Relaxed structures: Fm-3m Xe(111) on P21 HfZrO4(001) [ferroelectric hafnia (100)]

5 cells of Xe(111) on 3 of HfZrO4(001), with [1-21] along [110]; the film is strained by −1.0% and −4.8% in the plane and +1.5% along its normal. The learned potential PET-MAD placed the film on the substrate, for up to three pairs of terminations. DFT then relaxed up to 6 Å on each side of the interface, with the rest of the substrate held and the rest of the film rigid, and the same atoms of each slab alone.

The interface (Hf24O96Xe30Zr24), relaxed in r2SCAN+rVV10:
174
Lattice="5.0394 5.0603 0 -10.0787 5.0603 0 0 0 56" pbc="T T F"
O -0.033 1.251 7.21
O -5.072 6.311 7.21
O -0.033 6.311 7.21
O -7.528 3.938 7.385
O -2.488 3.938 7.385
O 2.551 3.938 7.385
Zr -1.22 2.526 8.168
Zr -6.26 7.587 8.168
Zr -1.22 7.587 8.168
Zr -8.858 5.111 8.319
Zr -3.819 5.111 8.319
Zr 1.22 5.111 8.319
O -2.753 1.614 9.021
O -7.792 6.674 9.021
O -2.753 6.674 9.021
O -5.121 3.786 9.291
O -0.081 3.786 9.291
O -5.121 8.847 9.291
O -0.124 1.265 9.815
O -5.163 6.325 9.815
O -0.124 6.325 9.815
O -7.767 4.186 10.139
O -2.727 4.186 10.139
O 2.312 4.186 10.139
Hf -3.839 2.529 10.746
Hf 1.201 2.529 10.746
Hf -3.839 7.589 10.746
Hf -6.219 5.081 11.063
Hf -1.18 5.081 11.063
Hf 3.86 5.081 11.063
O -2.212 1.747 11.64
O -7.251 6.807 11.64
O -2.212 6.807 11.64
O -4.85 3.791 12.049
O 0.189 3.791 12.049
O -4.85 8.852 12.049
O 0.182 1.266 12.366
O -4.858 6.327 12.366
O 0.182 6.327 12.366
O -7.185 4.362 12.852
O -2.145 4.362 12.852
O 2.894 4.362 12.852
Zr -1.181 2.51 13.383
Zr -6.22 7.57 13.383
Zr -1.181 7.57 13.383
Zr -8.904 5.04 13.713
Zr -3.864 5.04 13.713
Zr 1.175 5.04 13.713
O -2.9 1.832 14.243
O -7.939 6.892 14.243
O -2.9 6.892 14.243
O -5.237 3.784 14.786
O -0.197 3.784 14.786
O -5.237 8.844 14.786
O -0.206 1.252 14.956
O -5.246 6.313 14.956
O -0.206 6.313 14.956
O -7.906 4.335 15.481
O -2.866 4.335 15.481
O 2.173 4.335 15.481
Hf -3.876 2.516 16.003
Hf 1.164 2.516 16.003
Hf -3.876 7.576 16.003
Hf -6.208 5.046 16.339
Hf -1.168 5.046 16.339
Hf 3.871 5.046 16.339
O -2.177 1.805 16.861
O -7.217 6.865 16.861
O -2.177 6.865 16.861
O -4.837 3.782 17.386
O 0.202 3.782 17.386
O -4.837 8.843 17.386
O 0.193 1.254 17.556
O -4.846 6.314 17.556
O 0.193 6.314 17.556
O -7.183 4.362 18.099
O -2.144 4.362 18.099
O 2.895 4.362 18.099
Zr -1.18 2.51 18.629
Zr -6.219 7.57 18.629
Zr -1.18 7.57 18.629
Zr -8.902 5.04 18.96
Zr -3.863 5.04 18.96
Zr 1.176 5.04 18.96
O -2.899 1.832 19.49
O -7.938 6.892 19.49
O -2.899 6.892 19.49
O -5.236 3.784 20.033
O -0.196 3.784 20.033
O -5.236 8.844 20.033
O -0.205 1.252 20.203
O -5.245 6.313 20.203
O -0.205 6.313 20.203
O -7.905 4.335 20.728
O -2.865 4.335 20.728
O 2.174 4.335 20.728
Hf -3.874 2.516 21.25
Hf 1.165 2.516 21.25
Hf -3.874 7.576 21.25
Hf -6.206 5.046 21.586
Hf -1.167 5.046 21.586
Hf 3.872 5.046 21.586
O -2.176 1.805 22.107
O -7.216 6.865 22.107
O -2.176 6.865 22.107
O -4.841 3.79 22.59
O 0.198 3.791 22.589
O -4.841 8.851 22.589
O 0.17 1.256 22.892
O -4.87 6.317 22.892
O 0.169 6.317 22.891
O -7.207 4.31 23.328
O -2.168 4.311 23.328
O 2.872 4.311 23.327
Zr -1.193 2.537 23.914
Zr -6.233 7.599 23.915
Zr -1.193 7.598 23.916
Zr -8.873 5.042 24.207
Zr -3.834 5.043 24.206
Zr 1.205 5.042 24.205
O -2.799 1.698 24.802
O -7.838 6.758 24.803
O -2.799 6.759 24.805
O -5.14 3.779 25.163
O -0.102 3.779 25.16
O -5.138 8.837 25.163
O -0.109 1.233 25.706
O -5.146 6.294 25.71
O -0.109 6.293 25.707
O -2.708 4.11 25.947
O 2.332 4.109 25.945
O -7.744 4.111 25.954
Hf -3.81 2.561 26.622
Hf 1.23 2.561 26.622
Hf -3.809 7.622 26.627
Hf -6.237 5.018 26.826
Hf -1.202 5.014 26.82
Hf 3.836 5.016 26.819
O -2.486 1.378 27.532
O -7.528 6.437 27.533
O -2.483 6.436 27.534
O -5.043 3.729 27.741
O -0.001 3.734 27.74
O -5.043 8.8 27.741
Xe -5.059 6.381 30.372
Xe 2.084 4.406 30.55
Xe -2.129 3.428 30.557
Xe -9.083 5.505 30.723
Xe -1.067 7.388 30.774
Xe -6.741 4.747 34.23
Xe 1.328 6.765 34.23
Xe -5.734 8.776 34.201
Xe 0.306 2.739 34.271
Xe -2.734 5.746 34.268
Xe -1.428 0.988 37.815
Xe -4.452 4.025 37.815
Xe -0.42 5.037 37.815
Xe -7.475 7.061 37.815
Xe -3.444 8.073 37.815
Xe -2.1 3.35 41.403
Xe 1.932 4.362 41.403
Xe -9.155 5.374 41.403
Xe -5.123 6.386 41.403
Xe -1.092 7.398 41.403
Xe 0.267 2.645 45.019
Xe -6.789 4.669 45.019
Xe -2.757 5.681 45.019
Xe 1.274 6.693 45.019
Xe -5.781 8.717 45.019
Xe -1.465 0.909 48.636
Xe -4.489 3.945 48.636
Xe -0.457 4.957 48.636
Xe -7.512 6.981 48.636
Xe -3.481 7.993 48.636

The strained slab of Fm-3m Xe(111) alone (Xe30), relaxed in r2SCAN+rVV10:
30
Lattice="5.0394 5.0603 0 -10.0787 5.0603 0 0 0 32" pbc="T T F"
Xe -2.099 3.488 6.976
Xe 1.932 4.502 6.966
Xe -9.154 5.514 6.97
Xe -5.119 6.523 6.971
Xe -1.092 7.538 6.957
Xe 0.239 2.781 10.594
Xe -6.816 4.801 10.589
Xe -2.787 5.816 10.592
Xe 1.245 6.827 10.596
Xe -5.81 8.851 10.594
Xe -1.446 1.016 14.223
Xe -4.47 4.052 14.223
Xe -0.438 5.064 14.223
Xe -7.493 7.088 14.223
Xe -3.462 8.101 14.223
Xe -2.118 3.377 17.81
Xe 1.914 4.39 17.81
Xe -9.173 5.402 17.81
Xe -5.141 6.414 17.81
Xe -1.11 7.426 17.81
Xe 0.249 2.672 21.426
Xe -6.806 4.696 21.426
Xe -2.775 5.708 21.426
Xe 1.256 6.72 21.426
Xe -5.799 8.745 21.426
Xe -1.483 0.936 25.044
Xe -4.507 3.972 25.044
Xe -0.475 4.984 25.044
Xe -7.53 7.008 25.044
Xe -3.499 8.021 25.044

The interface (Hf24O96Xe30Zr24), relaxed in r2SCAN+rVV10:
174
Lattice="5.0394 5.0603 0 -10.0787 5.0603 0 0 0 56" pbc="T T F"
O 0.007 1.216 7.157
O -5.032 6.276 7.157
O 0.007 6.276 7.157
O -7.593 3.902 7.347
O -2.554 3.902 7.347
O 2.485 3.902 7.347
Hf -3.832 2.496 8.086
Hf 1.207 2.496 8.086
Hf -3.832 7.556 8.086
Hf -6.269 5.092 8.269
Hf -1.23 5.092 8.269
Hf 3.809 5.092 8.269
O -2.33 1.572 8.953
O -7.369 6.633 8.953
O -2.33 6.633 8.953
O -4.938 3.769 9.194
O 0.101 3.769 9.194
O -4.938 8.83 9.194
O 0.096 1.246 9.74
O -4.943 6.306 9.74
O 0.096 6.306 9.74
O -7.303 4.206 10.082
O -2.263 4.206 10.082
O 2.776 4.206 10.082
Zr -1.208 2.51 10.697
Zr -6.247 7.57 10.697
Zr -1.208 7.57 10.697
Zr -8.889 5.065 10.988
Zr -3.85 5.065 10.988
Zr 1.189 5.065 10.988
O -2.867 1.769 11.578
O -7.906 6.83 11.578
O -2.867 6.83 11.578
O -5.218 3.786 12.012
O -0.178 3.786 12.012
O -5.218 8.846 12.012
O -0.197 1.26 12.316
O -5.236 6.321 12.316
O -0.196 6.321 12.316
O -7.907 4.335 12.794
O -2.868 4.335 12.794
O 2.172 4.335 12.794
Hf -3.877 2.516 13.316
Hf 1.163 2.516 13.316
Hf -3.877 7.576 13.316
Hf -6.209 5.046 13.652
Hf -1.169 5.046 13.652
Hf 3.87 5.046 13.652
O -2.178 1.805 14.174
O -7.218 6.865 14.174
O -2.179 6.865 14.174
O -4.838 3.782 14.699
O 0.201 3.782 14.699
O -4.838 8.843 14.699
O 0.192 1.254 14.869
O -4.847 6.314 14.869
O 0.192 6.314 14.869
O -7.185 4.362 15.412
O -2.145 4.362 15.412
O 2.894 4.362 15.412
Zr -1.181 2.51 15.942
Zr -6.22 7.57 15.942
Zr -1.181 7.57 15.942
Zr -8.904 5.04 16.273
Zr -3.864 5.04 16.273
Zr 1.175 5.04 16.273
O -2.9 1.832 16.803
O -7.939 6.892 16.803
O -2.9 6.892 16.803
O -5.237 3.784 17.346
O -0.197 3.784 17.346
O -5.237 8.844 17.346
O -0.206 1.252 17.515
O -5.246 6.313 17.515
O -0.206 6.313 17.515
O -7.906 4.335 18.041
O -2.866 4.335 18.041
O 2.173 4.335 18.041
Hf -3.876 2.516 18.563
Hf 1.164 2.516 18.563
Hf -3.876 7.576 18.563
Hf -6.208 5.046 18.898
Hf -1.168 5.046 18.898
Hf 3.871 5.046 18.898
O -2.177 1.805 19.42
O -7.217 6.865 19.42
O -2.177 6.865 19.42
O -4.837 3.782 19.946
O 0.202 3.782 19.946
O -4.837 8.843 19.946
O 0.193 1.254 20.116
O -4.846 6.314 20.116
O 0.193 6.314 20.116
O -7.183 4.362 20.659
O -2.144 4.362 20.659
O 2.895 4.362 20.659
Zr -1.18 2.51 21.189
Zr -6.219 7.57 21.189
Zr -1.18 7.57 21.189
Zr -8.902 5.04 21.519
Zr -3.863 5.04 21.519
Zr 1.176 5.04 21.519
O -2.899 1.832 22.05
O -7.938 6.892 22.05
O -2.899 6.892 22.05
O -5.228 3.792 22.537
O -0.189 3.792 22.537
O -5.229 8.852 22.538
O -0.186 1.254 22.856
O -5.226 6.314 22.855
O -0.186 6.314 22.855
O -7.876 4.285 23.267
O -2.836 4.285 23.267
O 2.202 4.285 23.269
Hf -3.857 2.543 23.838
Hf 1.182 2.544 23.838
Hf -3.857 7.603 23.838
Hf -6.241 5.049 24.16
Hf -1.2 5.048 24.161
Hf 3.838 5.049 24.162
O -7.333 6.73 24.75
O -2.293 6.728 24.749
O -2.292 1.67 24.75
O -4.913 3.784 25.088
O 0.125 3.781 25.092
O -4.914 8.843 25.09
O 0.082 1.237 25.624
O -4.956 6.301 25.617
O 0.088 6.298 25.618
O -7.324 4.143 25.882
O -2.287 4.145 25.883
O 2.753 4.144 25.886
Zr -1.225 2.572 26.579
Zr -6.265 7.629 26.58
Zr -1.216 7.633 26.576
Zr -8.865 5.03 26.746
Zr -3.823 5.043 26.746
Zr 1.215 5.035 26.752
O -2.564 1.413 27.505
O -7.601 6.464 27.502
O -2.552 6.472 27.499
O -5.004 3.755 27.685
O 0.022 3.758 27.692
O -5.008 8.804 27.689
Xe 2.548 3.835 30.419
Xe -4.55 5.898 30.54
Xe -0.479 6.788 30.577
Xe -8.509 4.847 30.696
Xe -1.535 2.798 30.788
Xe -6.842 6.591 34.226
Xe -0.806 0.493 34.277
Xe -3.849 3.547 34.258
Xe 0.196 4.548 34.277
Xe -2.811 7.584 34.257
Xe 0.928 2.257 37.834
Xe -6.127 4.281 37.834
Xe -2.095 5.293 37.834
Xe 1.936 6.306 37.834
Xe -5.119 8.33 37.834
Xe -1.424 2.932 41.422
Xe 2.608 3.944 41.422
Xe -8.479 4.956 41.422
Xe -4.447 5.968 41.422
Xe -0.416 6.98 41.422
Xe -0.766 0.601 45.038
Xe -3.79 3.637 45.038
Xe 0.242 4.649 45.038
Xe -6.814 6.674 45.038
Xe -2.782 7.686 45.038
Xe 0.965 2.337 48.655
Xe -6.09 4.361 48.655
Xe -2.058 5.373 48.655
Xe 1.973 6.386 48.655
Xe -5.082 8.41 48.655
